Relaxed structures from a DFT study of interstitial F in amorphous InGaZnO4

They can include metastable forms and reference structures, such as a clean host or a free molecule. Learned potentials proposed many of the starting structures, and made any amorphous part.

A periodic cell (FGa24In24O96Zn24, charge -1), relaxed in r2SCAN:
169
Lattice="12.9318 0 0 0 12.9318 0 0 0 12.9318" pbc="T T T"
O 10.524 7.872 0.015
O 11.171 1.671 0.15
In 7.802 3.549 0.091
O 0.084 6.274 0.259
O 4.422 8.731 0.258
Zn 2.717 9.765 0.252
O 7.971 1.424 0.431
Zn 11.072 6.088 0.35
In 6.375 7.175 0.378
O 1.702 11.715 0.527
O 2.456 1.524 0.64
O 7.795 5.607 0.661
Ga 1.575 3.148 0.789
O 5.08 1.047 0.855
Ga 3.262 5.488 0.873
O 1.054 9.145 0.954
Ga 0.124 10.772 1.046
In 5.58 10.233 1.126
O 4.96 5.868 1.353
In 11.065 3.344 1.498
Ga 0.585 7.493 1.532
Ga 8.642 11.531 1.59
Zn 10.421 8.605 1.777
Zn 2.159 0.048 1.943
O 6.793 8.672 1.874
O 6.808 11.839 1.868
O 8.936 3.362 1.963
O 0.18 3.572 1.965
O 2.69 4.081 2.12
F 0.297 0.915 2.22
O 10.785 5.387 2.195
O 1.925 6.469 2.312
O 4.03 11.215 2.292
O 9.509 10.154 2.433
In 8.694 5.455 2.53
O 9.607 12.842 2.48
In 8.375 1.503 2.731
O 12.208 8.032 2.764
O 12.527 10.982 2.773
In 5.147 0.109 2.895
Zn 5.302 5.294 3.104
O 9.349 7.439 3.111
Ga 1.229 4.697 3.248
O 6.418 1.733 3.275
O 3.067 0.752 3.44
Zn 10.852 11.676 3.504
In 7.968 8.949 3.56
Ga 12.928 2.062 3.699
O 11.154 2.603 3.664
Zn 3.217 2.683 3.747
O 2.333 8.938 3.699
O 7.114 4.987 3.829
Ga 2.833 7.199 3.799
Zn 0.373 9.525 3.794
Ga 3.576 10.349 3.874
In 11.151 6.552 3.95
O 4.619 6.894 4.059
O 1.397 3.108 4.285
O 4.571 3.876 4.308
O 12.774 5.341 4.387
O 5.193 9.654 4.38
O 0.228 0.644 4.845
In 6.453 3.095 4.848
O 2.323 5.725 4.84
O 9.51 5.097 4.91
O 8.576 2.208 4.965
Ga 10.111 3.27 5.03
O 2.495 11.346 4.968
O 5.353 12.456 4.967
Ga 1.99 0.175 5.102
O 8.142 10.301 5.062
O 7.204 7.545 5.235
Ga 5.371 8.116 5.37
O 10.667 11.937 5.391
Ga 7.657 5.729 5.56
Zn 6.389 10.961 5.588
Zn 4.186 5.458 5.705
O 0.215 9.501 5.688
O 3.085 1.388 5.97
Ga 0.861 5.364 5.959
O 11.219 7.14 5.964
O 6.209 4.787 6.318
Ga 9.363 11.084 6.414
Zn 12.114 12.773 6.35
Zn 8.145 1.194 6.617
Zn 1.588 10.583 6.551
In 4.866 0.547 6.683
O 6.333 2.081 6.728
O 4.352 7.279 6.658
Ga 12.591 8.13 6.701
O 10.626 3.454 6.776
O 7.786 12.196 6.82
O 0.64 3.821 6.919
O 5.986 9.437 6.937
O 1.067 12.444 7.013
In 10.403 5.56 7.057
O 0.799 6.695 7.216
In 7.843 8.395 7.187
O 9.605 9.362 7.17
In 2.352 2.733 7.318
O 3.445 4.54 7.299
O 8.441 6.174 7.272
In 5.347 3.736 7.982
O 2.544 9.92 8.034
O 11.835 0.971 8.132
In 4.275 8.785 8.102
O 10.236 11.625 8.125
In 12.145 3.144 8.304
O 4.18 1.982 8.38
O 12.36 8.628 8.447
O 5.167 12.401 8.441
O 8.6 1.156 8.645
Zn 2.855 5.798 8.723
Zn 10.752 9.787 8.729
O 11.473 5.204 8.781
In 7.209 12.316 8.863
In 0.847 0.05 9.004
Ga 10.288 0.315 8.959
O 1.298 2.237 9.082
Zn 12.773 6.594 9.078
O 7.293 7.783 9.098
Zn 7.829 5.921 9.23
O 3.022 7.549 9.386
O 6.71 4.244 9.513
In 1.261 9.352 9.596
O 0.123 11.138 9.725
Ga 4.48 0.751 9.766
O 4.004 4.464 9.847
Zn 7.573 2.332 9.959
O 5.092 9.336 10.026
O 7.715 10.71 9.98
O 1.257 5.335 10.098
O 2.998 12.447 10.149
O 11.275 2.892 10.211
Ga 6.898 9.088 10.335
O 6.346 0.808 10.469
O 9.296 5.919 10.495
In 2.276 3.471 10.627
O 10.212 9.307 10.565
Ga 10.138 4.298 10.841
O 0.204 7.828 10.802
Zn 4.111 10.896 10.761
O 10.281 12.751 10.763
Ga 5.442 4.714 10.957
O 0.225 0.577 11.127
O 3.634 1.769 11.178
O 8.724 3.122 11.212
O 2.615 9.674 11.234
Zn 9.27 10.879 11.169
Zn 12.017 11.856 11.19
In 3.94 7.868 11.258
O 5.546 6.461 11.439
Zn 9.219 7.654 11.409
Ga 12.194 2.148 11.637
Ga 1.051 6.391 11.627
Zn 11.752 8.882 11.733
In 2.149 0.246 11.934
O 7.517 8.466 11.948
O 0.715 3.189 12.054
O 5.829 3.44 12.24
O 5.296 11.378 12.248
Zn 9.609 0.735 12.466
O 10.784 4.394 12.549
O 2.663 6.646 12.457
In 6.552 0.051 12.611
O 3.167 3.945 12.633
O 11.833 10.643 12.649
O 8.603 11.835 12.703
Ga 4.311 2.404 12.84

A periodic cell (FGa24In24O96Zn24, charge -1), relaxed in HSE06:
169
Lattice="12.9318 0 0 0 12.9318 0 0 0 12.9318" pbc="T T T"
O 10.525 7.861 0.004
O 11.167 1.687 0.137
In 7.781 3.536 0.11
O 0.093 6.323 0.234
O 4.442 8.733 0.246
Zn 2.722 9.739 0.237
O 7.953 1.42 0.443
Zn 11.101 6.084 0.368
In 6.376 7.17 0.381
O 1.703 11.738 0.521
O 2.438 1.538 0.62
O 7.772 5.586 0.682
Ga 1.568 3.166 0.775
O 5.062 1.051 0.861
Ga 3.269 5.491 0.869
O 1.077 9.159 0.988
Ga 0.144 10.78 1.042
In 5.58 10.225 1.144
O 4.954 5.885 1.363
In 11.064 3.342 1.503
Ga 0.593 7.505 1.534
Ga 8.628 11.534 1.592
Zn 10.41 8.598 1.765
Zn 2.156 0.083 1.932
O 0.173 3.628 1.922
O 6.789 8.668 1.88
O 6.8 11.836 1.873
O 8.938 3.35 1.964
O 2.682 4.09 2.116
F 0.291 0.954 2.235
O 10.773 5.384 2.206
O 1.914 6.47 2.32
O 4.048 11.206 2.317
O 9.494 10.151 2.417
In 8.694 5.447 2.529
O 9.586 12.846 2.479
In 8.365 1.503 2.73
O 12.202 8.028 2.752
O 12.523 10.985 2.759
In 5.146 0.098 2.91
Zn 5.307 5.307 3.112
O 9.343 7.432 3.105
Ga 1.201 4.701 3.226
O 6.422 1.712 3.29
O 3.07 0.763 3.443
Zn 10.837 11.665 3.487
In 7.975 8.94 3.555
Ga 12.915 2.053 3.738
O 11.161 2.619 3.668
Zn 3.203 2.712 3.711
O 2.332 8.929 3.715
O 7.122 4.982 3.825
Ga 2.824 7.19 3.807
Zn 0.369 9.53 3.788
In 11.15 6.559 3.94
Ga 3.568 10.341 3.887
O 4.607 6.889 4.075
O 1.38 3.114 4.258
O 4.58 3.87 4.302
O 12.773 5.356 4.384
O 5.17 9.643 4.411
In 6.452 3.094 4.838
O 2.321 5.718 4.844
O 0.234 0.638 4.863
O 9.505 5.1 4.906
O 8.575 2.21 4.963
Ga 10.1 3.277 5.026
O 8.132 10.299 5.037
O 2.494 11.352 4.974
O 5.349 12.454 4.978
Ga 1.998 0.177 5.092
O 7.203 7.538 5.24
Ga 5.372 8.104 5.381
O 10.651 11.922 5.374
Ga 7.661 5.723 5.556
Zn 6.38 10.943 5.588
Zn 4.179 5.451 5.708
O 0.207 9.509 5.679
O 11.21 7.157 5.941
O 3.063 1.364 6.011
Ga 0.86 5.357 5.952
O 6.232 4.763 6.312
Ga 9.353 11.075 6.399
Zn 12.1 12.735 6.35
Zn 8.125 1.178 6.608
Zn 1.582 10.585 6.558
In 4.859 0.549 6.68
O 6.323 2.072 6.705
O 4.375 7.265 6.675
Ga 12.587 8.138 6.686
O 10.635 3.476 6.758
O 7.794 12.181 6.83
O 0.662 3.818 6.922
In 10.408 5.577 7.03
O 5.988 9.418 6.951
O 1.029 12.425 7.038
O 0.79 6.708 7.181
In 7.83 8.376 7.192
O 9.565 9.368 7.173
In 2.366 2.734 7.34
O 3.475 4.521 7.308
O 8.45 6.169 7.265
In 5.366 3.719 7.968
O 2.54 9.879 8.025
O 11.811 1.004 8.147
In 4.276 8.771 8.107
O 10.282 11.627 8.092
In 12.132 3.174 8.291
O 4.198 1.986 8.386
O 12.369 8.652 8.428
O 5.177 12.42 8.428
O 8.584 1.13 8.654
O 11.507 5.233 8.715
Zn 2.9 5.781 8.746
Zn 10.738 9.773 8.716
In 7.194 12.306 8.86
In 0.783 0.088 8.993
Ga 10.276 0.298 8.953
Zn 12.808 6.607 9.05
O 1.304 2.238 9.083
O 7.319 7.776 9.104
Zn 7.843 5.907 9.221
O 3.071 7.53 9.392
O 6.701 4.23 9.507
In 1.266 9.386 9.597
O 0.162 11.169 9.75
Ga 4.483 0.753 9.774
O 4.002 4.446 9.861
Zn 7.567 2.312 9.978
O 5.107 9.325 10.022
O 7.71 10.71 9.973
O 1.275 5.348 10.101
O 11.282 2.94 10.212
O 3.057 12.438 10.199
Ga 6.908 9.08 10.333
O 6.334 0.793 10.487
O 9.31 5.898 10.486
In 2.271 3.476 10.632
O 10.207 9.313 10.561
O 0.226 7.853 10.778
Zn 4.142 10.88 10.794
O 10.283 12.744 10.755
Ga 10.112 4.283 10.883
Ga 5.441 4.703 10.956
O 0.225 0.6 11.124
O 3.619 1.786 11.174
O 8.704 3.112 11.239
O 2.632 9.655 11.226
Zn 9.258 10.888 11.165
Zn 12.024 11.869 11.199
In 3.961 7.86 11.256
Zn 9.224 7.646 11.4
O 5.545 6.444 11.453
Ga 12.191 2.171 11.63
Ga 1.071 6.424 11.611
Zn 11.746 8.88 11.723
In 2.142 0.255 11.92
O 7.515 8.442 11.941
O 0.715 3.2 12.041
O 5.821 3.44 12.248
O 5.331 11.359 12.278
Zn 9.606 0.73 12.48
O 2.673 6.655 12.46
In 6.537 0.052 12.635
O 3.162 3.95 12.64
O 10.775 4.394 12.574
O 11.865 10.637 12.642
O 8.607 11.844 12.71
Ga 4.299 2.403 12.832
